Relaxed structures from a DFT study of the aqueous cleavage of the Al-O bond of Al(OH)2(H2O)-OAl(OH)2(H2O) (a cluster model of Al2O3) by acid hydrolysis with H3O⁺; 3 further explicit waters, hydrolysis

They can include metastable forms and fragments. Learned potentials proposed many of the starting structures.

The reactants' complex (2 Al, 17 H and 11 O atoms, charge +1, singlet), relaxed in B3LYP-D4 in a continuum of water:
30
pbc="F F F"
O -0.681 2.164 0.963
Al -1.3 0.564 1.381
O -0.854 0.019 2.987
O -3.003 0.493 0.967
O -0.34 -0.525 0.303
Al 0.992 -0.379 -1.048
O 0.816 -2.372 -1.191
O 1.035 1.537 -0.801
O 2.291 -0.721 0.354
O -2.935 0.359 -1.732
O 2.252 -0.379 -2.321
O 1.814 -0.311 2.895
O -0.462 -0.258 -2.317
H -1.312 2.856 0.724
H -1.24 0.446 3.763
H 0.38 1.919 -0.111
H -3.551 -0.194 1.374
H 1.593 -2.889 -0.92
H 1.906 1.925 -0.624
H 3.216 -0.503 0.167
H 2.108 -0.531 1.331
H -3.542 -0.325 -2.053
H -0.558 -1.462 0.428
H -3.052 0.377 -0.742
H 2.497 0.485 -2.676
H -1.415 -0.016 -2.076
H 2.235 0.501 3.216
H 0.835 -0.165 3.014
H 0.545 -2.718 -2.058
H -0.268 0.101 -3.196

The products' complex (2 Al, 17 H and 11 O atoms, charge +1, singlet), relaxed in B3LYP-D4 in a continuum of water:
30
pbc="F F F"
O -2.18 0.274 -0.803
Al -0.967 -0.456 -1.892
O -0.436 -2.009 -1.191
O -1.649 -0.559 -3.491
O 0.519 0.521 -1.745
Al 0.508 -0.051 1.825
O -1.42 -0.105 1.669
O 0.485 1.409 0.68
O 2.439 -0.094 1.657
O -1.747 2.733 0.267
O 0.588 0.18 3.545
O 2.95 -0.4 -0.883
O 0.544 -1.745 1.069
H -3.107 0.043 -0.961
H -1.056 -2.751 -1.229
H -0.333 1.997 0.653
H -1.151 -1.017 -4.181
H -1.8 -0.006 0.73
H 0.603 1.139 -0.297
H 2.74 -0.208 0.694
H 2.933 0.654 2.029
H -2.038 1.945 -0.258
H 0.659 1.214 -2.405
H -1.619 3.445 -0.378
H -0.243 0.304 4.021
H 0.101 -1.904 0.106
H 3.091 -1.33 -1.119
H 2.079 -0.153 -1.285
H -1.882 -0.845 2.093
H 1.388 -2.224 1.079
